Relaxed structures from a DFT study of an adlayer of dmap on Al-terminated θ-CuAl2(001)

They can include metastable forms and reference structures, such as a clean host or a free molecule. Learned potentials proposed many of the starting structures, and made any amorphous part.

A slab (Al80C40Cu30H96N8O8), relaxed in rev-vdW-DF2 with the first 60 atoms held:
262
Lattice="13.5152 0 0 0 13.5152 0 0 0 27.5" pbc="T T F"
Al 2.275 0.068 6
Al 5.474 0.428 6
Al 13.447 2.275 6
Al 3.131 2.635 6
Al 7.681 2.771 6
Al 10.88 3.131 6
Al 5.338 4.978 6
Al 8.537 5.338 6
Al 13.087 5.474 6
Al 2.771 5.834 6
Al 10.744 7.681 6
Al 0.428 8.041 6
Al 4.978 8.177 6
Al 8.177 8.537 6
Al 2.635 10.384 6
Al 5.834 10.744 6
Al 10.384 10.88 6
Al 0.068 11.24 6
Al 8.041 13.087 6
Al 11.24 13.447 6
Cu 0 0 7.218
Cu 9.461 1.352 7.218
Cu 5.406 2.703 7.218
Cu 1.352 4.055 7.218
Cu 10.812 5.406 7.218
Cu 6.758 6.758 7.218
Cu 2.703 8.109 7.218
Cu 12.164 9.461 7.218
Cu 8.109 10.812 7.218
Cu 4.055 12.164 7.218
Al 3.987 0.924 8.435
Al 7.186 1.284 8.435
Al 11.736 1.419 8.435
Al 1.419 1.779 8.435
Al 9.393 3.627 8.435
Al 12.591 3.987 8.435
Al 3.627 4.122 8.435
Al 6.826 4.482 8.435
Al 1.284 6.33 8.435
Al 4.482 6.69 8.435
Al 9.033 6.826 8.435
Al 12.232 7.186 8.435
Al 6.69 9.033 8.435
Al 9.889 9.393 8.435
Al 0.924 9.529 8.435
Al 4.122 9.889 8.435
Al 12.096 11.736 8.435
Al 1.779 12.096 8.435
Al 6.33 12.232 8.435
Al 9.529 12.591 8.435
Cu 0 0 9.653
Cu 9.461 1.352 9.653
Cu 5.406 2.703 9.653
Cu 1.352 4.055 9.653
Cu 10.812 5.406 9.653
Cu 6.758 6.758 9.653
Cu 2.703 8.109 9.653
Cu 12.164 9.461 9.653
Cu 8.109 10.812 9.653
Cu 4.055 12.164 9.653
Al 7.72 2.885 10.663
Al 10.992 3.078 10.69
Al 2.804 5.824 10.74
Al 0.122 11.203 10.735
Al 2.29 0.072 10.807
Al 3.091 2.682 10.843
Al 5.328 4.972 10.779
Al 13.105 5.513 10.831
Al 0.411 8.012 10.84
Al 8.2 8.543 10.764
Al 2.626 10.377 10.764
Al 5.851 10.676 10.767
Al 10.386 10.813 10.847
Al 8.025 13.13 10.816
Al 11.28 13.404 10.768
Al 5.457 0.479 10.864
Al 8.557 5.398 10.866
Al 10.731 7.659 10.874
Al 5.001 8.133 10.877
Al 0.058 2.206 10.972
Cu 10.82 5.37 12.031
Cu 9.6 1.349 12.111
Cu 4.104 12.202 12.147
Cu 0.091 13.424 12.1
Cu 5.288 2.756 12.188
Cu 1.342 4.084 12.153
Cu 6.764 6.763 12.179
Cu 2.748 8.088 12.164
Cu 12.078 9.296 12.235
Cu 8.139 10.879 12.156
Al 12.468 3.817 12.914
Al 0.945 9.621 12.942
Al 4.346 9.87 12.915
Al 9.757 12.613 12.939
Al 3.556 1.108 12.993
Al 7.306 1.55 12.95
Al 9.422 3.602 12.998
Al 6.918 4.437 13.032
Al 4.382 6.332 13
Al 12.16 11.659 12.971
Al 6.376 12.36 12.954
Al 1.289 6.321 13.089
Al 9.094 6.999 13.142
Al 1.917 11.959 13.21
Al 11.925 1.274 13.338
Al 7.187 8.946 13.286
Al 11.857 7.059 13.445
Al 9.949 9.801 13.635
Al 3.364 3.939 13.67
Al 1.14 0.872 14.133
O 6.885 0.197 14.179
O 5.63 9.421 14.274
O 13.437 6.667 14.408
O 10.324 6.753 14.617
O 1.754 12.764 14.943
O 13.063 1.263 15.035
H 3.068 9.338 15.136
H 13.017 11.083 15.24
H 5.55 1.146 15.449
O 3.269 3.597 15.418
H 13.228 4.062 15.354
H 4.967 7.79 15.405
O 10.341 10.075 15.353
H 8.951 12.446 15.416
C 6.48 0.547 15.533
H 10.114 4.194 15.531
H 5.701 4.697 15.492
C 5.144 8.88 15.539
H 12.233 8.853 15.482
H 0.489 9.129 15.476
H 7.689 2.335 15.552
H 8.671 6.107 15.656
H 5.299 12.309 15.702
C 13.476 7.081 15.817
H 1.778 10.923 15.838
C 9.746 6.287 15.876
H 2.113 7.171 15.879
C 13.185 8.554 15.944
C 3.848 9.585 15.878
H 4.006 10.675 15.88
H 11.628 2.34 16.04
H 1.071 3.164 16.043
C 1.329 11.91 16.038
H 10.632 12.655 15.963
H 12.827 12.689 15.977
H 8.546 0.887 16.115
C 7.581 1.403 16.135
C 13.35 11.734 16.065
H 7.007 12.056 16.122
C 12.702 2.107 16.172
C 13.514 3.384 16.174
C 9.653 12.231 16.237
C 10.368 4.95 16.305
H 11.463 5.043 16.297
H 12.677 6.499 16.303
H 7.139 8.588 16.332
C 6.159 12.745 16.252
H 5.743 3.161 16.398
C 5.383 4.198 16.425
C 3.872 4.234 16.531
H 1.433 5.622 16.453
C 1.294 6.724 16.473
H 9.479 8.303 16.521
C 9.777 10.736 16.467
H 3.569 5.3 16.574
C 6.193 9.076 16.641
H 6.399 10.153 16.739
H 8.761 10.329 16.671
H 8.049 4.055 16.9
C 9.847 7.359 16.931
H 3.48 9.286 16.867
H 13.147 8.836 17.004
H 13.07 11.249 17.003
H 13.364 3.904 17.134
H 7.352 1.683 17.171
H 10.891 7.508 17.242
H 9.298 12.72 17.153
H 1.855 0.056 17.299
H 4.168 0.514 17.264
H 5.853 4.729 17.261
H 3.028 12.234 17.324
C 1.941 12.473 17.331
H 12.66 0.298 17.425
C 12.886 1.377 17.514
H 10.257 1.675 17.544
H 6.52 6.669 17.476
N 9.973 4.443 17.608
H 3.495 2.444 17.693
H 2.219 3.66 17.746
H 11.076 9.5 17.735
C 10.644 10.52 17.731
H 11.48 11.225 17.672
N 5.826 12.809 17.67
H 0.432 1.459 17.805
C 3.31 3.533 17.793
C 8.555 4.312 17.839
H 9.259 7.091 17.819
N 1.356 7.288 17.824
H 3.452 7.541 17.769
N 5.694 8.534 17.898
H 1.18 9.982 17.925
C 4.963 0.405 18.013
H 5.507 1.368 18.073
H 8.083 5.233 18.245
C 6.283 7.295 18.347
H 7.583 11.845 18.339
H 12.837 7.047 18.37
C 2.672 7.157 18.439
C 10.71 1.482 18.526
N 12.073 1.993 18.563
H 8.362 3.505 18.57
H 11.782 4.839 18.579
H 8.395 9.449 18.615
H 5.027 10.414 18.56
N 1.303 12.007 18.561
C 6.931 12.685 18.608
H 7.566 0.081 18.682
H 10.666 0.389 18.731
H 2.944 6.119 18.708
C 0.33 6.774 18.713
C 10.705 4.88 18.776
H 0.364 5.665 18.822
C 1.505 10.581 18.784
H 5.791 3.608 18.861
H 7.217 7.439 18.936
H 4.494 0.232 18.995
H 5.572 6.735 18.979
C 5.425 9.474 18.969
H 2.575 10.341 18.978
N 9.952 10.812 18.988
N 3.734 4.057 19.1
H 10.438 5.9 19.133
H 10.097 1.996 19.282
H 2.69 7.765 19.36
C 9.102 9.713 19.412
H 1.686 0.315 19.546
C 5.003 3.565 19.619
H 10.499 4.186 19.607
H 6.325 9.718 19.572
H 6.522 12.491 19.613
H 0.469 7.212 19.713
H 9.69 8.799 19.665
H 4.677 9.046 19.658
H 0.92 10.259 19.661
H 11.546 11.97 19.733
C 1.785 12.748 19.717
H 1.753 4.281 19.788
C 12.645 1.809 19.886
H 0.147 2.227 19.918
H 2.853 12.53 19.947
H 4.933 2.517 19.986
C 10.909 11.128 20.039
C 2.71 3.847 20.111
H 12.698 0.741 20.196
H 2.545 2.765 20.331
H 8.527 10.006 20.303
H 11.575 10.264 20.278
H 5.315 4.194 20.47
H 12.031 2.344 20.628
H 1.189 12.479 20.603
H 10.374 11.407 20.96
H 3.009 4.334 21.052

A slab (Al80C40Cu30H96N8O8), relaxed in rev-vdW-DF2 with the first 60 atoms held:
262
Lattice="13.5152 0 0 0 13.5152 0 0 0 27.5" pbc="T T F"
Al 2.275 0.068 6
Al 5.474 0.428 6
Al 13.447 2.275 6
Al 3.131 2.635 6
Al 7.681 2.771 6
Al 10.88 3.131 6
Al 5.338 4.978 6
Al 8.537 5.338 6
Al 13.087 5.474 6
Al 2.771 5.834 6
Al 10.744 7.681 6
Al 0.428 8.041 6
Al 4.978 8.177 6
Al 8.177 8.537 6
Al 2.635 10.384 6
Al 5.834 10.744 6
Al 10.384 10.88 6
Al 0.068 11.24 6
Al 8.041 13.087 6
Al 11.24 13.447 6
Cu 0 0 7.218
Cu 9.461 1.352 7.218
Cu 5.406 2.703 7.218
Cu 1.352 4.055 7.218
Cu 10.812 5.406 7.218
Cu 6.758 6.758 7.218
Cu 2.703 8.109 7.218
Cu 12.164 9.461 7.218
Cu 8.109 10.812 7.218
Cu 4.055 12.164 7.218
Al 3.987 0.924 8.435
Al 7.186 1.284 8.435
Al 11.736 1.419 8.435
Al 1.419 1.779 8.435
Al 9.393 3.627 8.435
Al 12.591 3.987 8.435
Al 3.627 4.122 8.435
Al 6.826 4.482 8.435
Al 1.284 6.33 8.435
Al 4.482 6.69 8.435
Al 9.033 6.826 8.435
Al 12.232 7.186 8.435
Al 6.69 9.033 8.435
Al 9.889 9.393 8.435
Al 0.924 9.529 8.435
Al 4.122 9.889 8.435
Al 12.096 11.736 8.435
Al 1.779 12.096 8.435
Al 6.33 12.232 8.435
Al 9.529 12.591 8.435
Cu 0 0 9.653
Cu 9.461 1.352 9.653
Cu 5.406 2.703 9.653
Cu 1.352 4.055 9.653
Cu 10.812 5.406 9.653
Cu 6.758 6.758 9.653
Cu 2.703 8.109 9.653
Cu 12.164 9.461 9.653
Cu 8.109 10.812 9.653
Cu 4.055 12.164 9.653
Al 3.101 2.587 10.701
Al 7.714 2.804 10.742
Al 4.964 8.227 10.731
Al 5.818 10.74 10.71
Al 10.393 10.937 10.74
Al 0.127 11.196 10.737
Al 2.259 0.059 10.811
Al 5.538 0.395 10.811
Al 13.447 2.283 10.822
Al 5.318 4.966 10.83
Al 8.523 5.318 10.753
Al 13.065 5.456 10.806
Al 2.789 5.796 10.811
Al 10.672 7.714 10.807
Al 0.435 8.052 10.836
Al 11.245 13.445 10.822
Al 10.882 3.134 10.877
Al 8.163 8.583 10.869
Al 2.667 10.353 10.852
Al 8.103 13.071 10.934
Cu 0.062 0.029 12.133
Cu 5.433 2.694 12.093
Cu 10.735 5.407 12.141
Cu 6.727 6.805 12.124
Cu 12.163 9.436 12.11
Cu 9.51 1.285 12.192
Cu 1.294 4.001 12.184
Cu 2.698 8.148 12.199
Cu 8.116 10.888 12.168
Cu 3.999 12.147 12.153
Al 3.799 0.994 12.888
Al 1.175 6.332 12.945
Al 4.443 6.605 12.927
Al 6.347 9.174 12.9
Al 12.074 11.744 12.944
Al 7.226 1.294 12.99
Al 11.858 1.587 12.991
Al 6.999 4.46 12.954
Al 8.988 6.918 13.024
Al 12.241 7.149 12.966
Al 1.621 11.799 12.979
Al 3.53 3.827 13.127
Al 9.938 9.645 13.147
Al 6.216 12.112 13.102
Al 9.446 3.564 13.31
Al 12.542 4.163 13.367
Al 1.307 1.795 13.499
Al 0.788 9.251 13.525
Al 3.877 10.015 13.587
Al 9.696 12.628 13.672
O 4.078 5.257 14.224
O 6.666 0.018 14.294
O 9.314 8.294 14.335
O 9.796 3.321 15.005
H 4.907 0.672 15.214
H 6.564 2.52 15.21
H 10.869 5.847 15.222
O 0.661 8.743 15.22
H 11.827 10.208 15.225
H 7.487 10.288 15.159
O 1.556 1.845 15.259
H 4.42 7.76 15.27
O 4.099 10.02 15.33
H 0.35 12.915 15.342
H 7.58 7.85 15.393
O 9.952 12.514 15.419
C 5.96 0.464 15.507
N 12.389 4.423 15.516
H 0.959 4.678 15.648
C 3.859 5.674 15.607
H 0.031 6.21 15.618
C 8.509 8.421 15.585
H 11.713 2.438 15.681
H 2.788 5.934 15.705
H 5.768 6.643 15.659
H 13.469 2.678 15.802
C 4.715 6.887 15.874
H 12.397 7.899 15.872
C 8.168 9.854 15.906
H 9.682 1.51 15.997
C 6.601 1.742 15.993
C 11.124 5.085 15.976
C 0.048 5.183 16.002
H 8.156 5.213 15.955
H 9.072 10.479 15.95
H 1.537 10.87 15.964
C 12.498 3.073 16.093
C 13.112 8.716 16.146
C 0.248 0.022 16.245
H 12.82 0.573 16.16
C 9.997 4.064 16.168
C 12.321 10.009 16.189
H 5.262 12.065 16.165
H 7.649 1.581 16.274
H 3.591 3.638 16.345
H 5.276 4.239 16.287
H 9.547 6.736 16.278
H 2.36 0.321 16.35
C 1.452 0.948 16.364
H 12.972 10.865 16.416
H 2.862 11.979 16.362
H 6.976 12.334 16.441
C 4.242 4.524 16.544
C 3.381 9.918 16.547
C 5.992 12.817 16.517
H 2.842 8.95 16.565
C 8.685 4.61 16.711
C 9.335 7.729 16.675
C 2.37 11.041 16.654
C 9.614 12.992 16.708
H 10.301 8.247 16.764
H 8.528 12.887 16.846
C 9.982 0.934 16.881
H 6.055 2.128 16.863
H 11.321 5.594 16.938
H 4.635 7.167 16.931
H 7.657 9.893 16.881
H 11.07 1.024 17.001
H 10.351 3.373 16.956
H 8.041 3.754 16.956
H 11.544 9.948 16.96
H 0.05 5.192 17.107
H 0.167 12.871 17.115
H 12.415 3.112 17.194
H 1.101 2.796 17.403
H 7.077 6.482 17.439
H 0.698 7.414 17.472
C 0.19 8.391 17.531
H 5.185 9.208 17.501
H 8.847 5.202 17.623
H 11.377 12.16 17.634
C 1.466 1.8 17.67
H 0.975 9.136 17.736
C 4.396 9.965 17.702
H 4.896 10.941 17.703
H 1.988 11.13 17.683
H 4.315 1.193 17.831
H 9.51 1.352 17.784
H 2.344 5.892 17.85
H 9.947 11.123 17.789
C 10.29 12.167 17.827
H 3.642 13.052 17.764
N 4.228 4.955 17.94
N 5.729 13.102 17.921
H 2.518 1.948 17.996
N 8.785 7.586 18.022
H 6.715 8.143 17.975
C 7.374 7.267 18.142
C 4.434 0.153 18.202
H 6.052 4.037 18.43
H 2.293 4.236 18.52
C 2.89 5.167 18.469
H 2.827 8.002 18.532
H 7.751 13.319 18.525
N 12.72 8.387 18.625
H 6.807 1.304 18.673
H 12.491 6.298 18.716
C 6.756 0.197 18.75
N 0.64 1.319 18.78
C 5.026 4.119 18.819
H 10.229 8.856 18.847
H 1.49 12.898 18.789
H 8.567 9.545 18.853
H 12.845 10.467 18.936
H 4.618 3.093 18.952
C 9.163 8.617 18.966
N 3.805 9.792 19.031
H 11.695 0.49 19.083
H 13.385 3.232 19.225
H 7.17 6.9 19.163
N 10.005 12.74 19.157
H 4.279 0.181 19.293
C 3.476 8.407 19.317
C 12.697 7.147 19.383
H 4.382 7.758 19.384
C 1.238 0.193 19.485
H 2.961 5.583 19.485
C 12.892 9.532 19.512
H 8.413 11.447 19.64
C 0.36 2.385 19.73
H 5.078 4.589 19.815
C 11.159 13.355 19.787
H 6.534 13.477 19.806
H 0.138 6.944 19.919
H 4.908 11.38 19.855
H 2.167 0.485 20.024
H 8.997 8.253 19.995
H 11.89 7.185 20.131
H 0.35 9.511 20.053
C 4.671 10.329 20.071
C 9.334 11.849 20.084
H 1.279 2.768 20.233
H 5.635 9.772 20.154
H 11.884 12.596 20.166
H 0.528 13.314 20.227
H 2.935 8.339 20.275
H 12.083 9.551 20.26
H 9.969 10.993 20.409
H 13.198 2.012 20.514
H 10.834 0.447 20.648
H 4.163 10.267 21.046
H 9.05 12.415 20.986

A slab (Al80C40Cu30H96N8O8), relaxed in rev-vdW-DF2 with the first 60 atoms held:
262
Lattice="13.5152 0 0 0 13.5152 0 0 0 27.5" pbc="T T F"
Al 2.275 0.068 6
Al 5.474 0.428 6
Al 13.447 2.275 6
Al 3.131 2.635 6
Al 7.681 2.771 6
Al 10.88 3.131 6
Al 5.338 4.978 6
Al 8.537 5.338 6
Al 13.087 5.474 6
Al 2.771 5.834 6
Al 10.744 7.681 6
Al 0.428 8.041 6
Al 4.978 8.177 6
Al 8.177 8.537 6
Al 2.635 10.384 6
Al 5.834 10.744 6
Al 10.384 10.88 6
Al 0.068 11.24 6
Al 8.041 13.087 6
Al 11.24 13.447 6
Cu 0 0 7.218
Cu 9.461 1.352 7.218
Cu 5.406 2.703 7.218
Cu 1.352 4.055 7.218
Cu 10.812 5.406 7.218
Cu 6.758 6.758 7.218
Cu 2.703 8.109 7.218
Cu 12.164 9.461 7.218
Cu 8.109 10.812 7.218
Cu 4.055 12.164 7.218
Al 3.987 0.924 8.435
Al 7.186 1.284 8.435
Al 11.736 1.419 8.435
Al 1.419 1.779 8.435
Al 9.393 3.627 8.435
Al 12.591 3.987 8.435
Al 3.627 4.122 8.435
Al 6.826 4.482 8.435
Al 1.284 6.33 8.435
Al 4.482 6.69 8.435
Al 9.033 6.826 8.435
Al 12.232 7.186 8.435
Al 6.69 9.033 8.435
Al 9.889 9.393 8.435
Al 0.924 9.529 8.435
Al 4.122 9.889 8.435
Al 12.096 11.736 8.435
Al 1.779 12.096 8.435
Al 6.33 12.232 8.435
Al 9.529 12.591 8.435
Cu 0 0 9.653
Cu 9.461 1.352 9.653
Cu 5.406 2.703 9.653
Cu 1.352 4.055 9.653
Cu 10.812 5.406 9.653
Cu 6.758 6.758 9.653
Cu 2.703 8.109 9.653
Cu 12.164 9.461 9.653
Cu 8.109 10.812 9.653
Cu 4.055 12.164 9.653
Al 7.722 2.876 10.656
Al 10.994 3.079 10.704
Al 2.807 5.823 10.736
Al 8.22 8.541 10.734
Al 0.112 11.206 10.734
Al 2.275 0.065 10.817
Al 3.089 2.673 10.827
Al 5.322 4.972 10.784
Al 13.107 5.501 10.829
Al 10.75 7.651 10.847
Al 0.411 8.003 10.832
Al 2.611 10.384 10.755
Al 5.84 10.681 10.787
Al 10.378 10.81 10.842
Al 8.015 13.13 10.819
Al 11.269 13.388 10.771
Al 5.44 0.483 10.875
Al 8.557 5.385 10.861
Al 5 8.143 10.886
Al 0.059 2.21 10.985
Cu 10.811 5.36 12.03
Cu 9.588 1.326 12.105
Cu 2.732 8.101 12.147
Cu 0.051 13.42 12.095
Cu 5.27 2.751 12.191
Cu 1.361 4.073 12.167
Cu 6.769 6.753 12.18
Cu 12.074 9.279 12.217
Cu 8.105 10.878 12.156
Cu 4.066 12.225 12.165
Al 7.3 1.56 12.95
Al 12.487 3.862 12.949
Al 0.923 9.624 12.937
Al 4.265 9.902 12.931
Al 3.505 1.135 13.013
Al 9.455 3.57 13.017
Al 6.938 4.409 12.999
Al 4.386 6.373 12.995
Al 9.11 7.079 13.044
Al 12.148 11.63 12.982
Al 6.351 12.375 12.961
Al 9.74 12.591 12.959
Al 1.314 6.317 13.071
Al 7.016 8.973 13.211
Al 1.864 11.969 13.243
Al 11.877 1.315 13.287
Al 11.859 7.041 13.435
Al 9.908 9.761 13.546
Al 3.412 3.981 13.683
Al 1.069 0.884 14.123
O 6.897 0.206 14.182
O 5.523 9.458 14.316
O 13.481 6.689 14.363
O 10.3 6.846 14.597
O 12.961 1.297 14.977
O 1.627 12.773 14.974
H 2.91 9.374 15.084
H 9.318 5.108 15.167
O 10.185 9.808 15.287
H 0.429 3.705 15.41
O 3.377 3.72 15.444
H 5.846 4.723 15.366
H 7.736 6.996 15.418
C 6.513 0.568 15.538
H 5.623 1.224 15.457
H 4.835 7.875 15.502
H 12.156 8.748 15.531
H 0.386 9.159 15.475
H 12.801 11.041 15.494
H 7.889 2.234 15.557
C 9.675 6.049 15.645
C 4.985 8.973 15.59
H 8.969 12.246 15.561
H 5.254 12.378 15.678
H 11.696 2.696 15.812
C 0.019 7.066 15.782
C 3.665 9.674 15.831
H 3.811 10.765 15.77
H 12.708 12.791 15.783
H 1.574 10.96 15.927
H 2.165 7.328 15.956
C 13.145 8.512 15.955
C 12.615 2.154 16.111
C 13.164 11.861 16.132
C 1.16 11.968 16.092
H 6.945 12.067 16.141
H 10.658 12.274 16.098
H 8.574 0.726 16.212
C 7.664 1.338 16.161
C 8.488 6.807 16.202
C 6.117 12.785 16.246
C 0.209 3.151 16.339
H 5.881 3.206 16.301
C 5.562 4.256 16.326
H 11.467 5.067 16.259
H 1.591 5.679 16.34
H 12.793 6.419 16.253
C 9.655 10.399 16.446
C 9.654 11.916 16.358
C 4.058 4.362 16.507
H 3.803 5.444 16.531
C 1.356 6.761 16.451
H 6.942 8.845 16.521
H 1.142 2.65 16.646
H 8.82 7.767 16.62
H 8.606 10.061 16.596
C 10.675 5.678 16.739
C 5.949 9.268 16.748
H 9.765 3.197 16.819
H 3.276 9.434 16.828
H 6.063 10.358 16.824
H 11.507 0.549 16.965
H 8.001 6.221 16.989
H 13.127 8.752 17.026
H 13.434 3.88 17.109
H 6.114 4.784 17.115
H 11.12 6.614 17.11
H 4.104 0.577 17.188
H 7.41 1.681 17.174
H 8.293 4.123 17.237
H 12.83 11.684 17.163
H 1.686 0.135 17.337
C 12.274 1.258 17.312
H 2.885 12.333 17.326
H 9.349 12.361 17.315
C 1.795 12.552 17.364
H 11.528 10.266 17.459
H 13.157 0.65 17.598
C 9.305 3.831 17.591
H 5.884 6.766 17.581
C 10.502 9.93 17.644
H 3.607 2.624 17.718
H 10.531 8.815 17.655
N 5.749 12.871 17.654
C 3.513 3.725 17.809
H 2.433 3.936 17.803
N 10.167 4.95 17.889
N 1.284 7.197 17.851
H 3.297 7.808 17.93
C 4.891 0.486 17.95
H 5.444 1.445 17.981
N 5.399 8.756 18
H 0.97 10.063 17.968
H 12.799 6.644 18.298
C 5.901 7.468 18.425
H 7.467 11.892 18.378
H 9.93 0.854 18.492
N 11.722 1.964 18.47
H 9.178 3.217 18.495
C 2.58 7.216 18.512
C 0.31 6.471 18.649
N 1.198 12.073 18.61
C 6.829 12.752 18.62
H 7.478 0.136 18.692
H 6.063 3.756 18.74
H 0.479 5.371 18.662
H 3.023 6.216 18.673
H 8.163 9.618 18.747
H 4.907 10.668 18.708
H 6.939 7.512 18.826
C 1.393 10.64 18.8
H 4.411 0.351 18.933
H 0.011 2.978 18.908
H 2.468 10.374 18.888
N 10.071 10.469 18.932
H 8.756 6.17 18.993
N 4.023 4.228 19.093
C 9.766 5.707 19.054
C 5.247 9.696 19.094
C 10.749 1.136 19.169
H 10.49 6.514 19.245
H 5.252 7.048 19.209
C 12.73 2.423 19.415
C 5.312 3.707 19.535
H 2.468 7.7 19.498
C 8.967 9.709 19.489
H 11.971 11.193 19.472
H 11.194 0.2 19.579
H 1.614 0.368 19.6
H 6.394 12.582 19.619
H 0.366 6.829 19.689
H 6.181 9.862 19.671
H 0.886 10.318 19.723
H 9.268 8.678 19.789
H 4.492 9.312 19.801
C 1.723 12.8 19.756
H 5.247 2.652 19.884
H 2.091 4.473 19.909
H 9.763 5.039 19.933
C 11.173 10.552 19.877
H 2.8 12.583 19.943
H 13.2 1.578 19.969
H 10.321 1.702 20.012
H 11.613 9.552 20.112
H 12.264 3.098 20.151
C 3.052 3.999 20.155
H 2.867 2.914 20.336
H 5.674 4.313 20.381
H 8.56 10.218 20.377
H 1.161 12.519 20.661
H 10.819 10.994 20.822
H 3.421 4.437 21.096
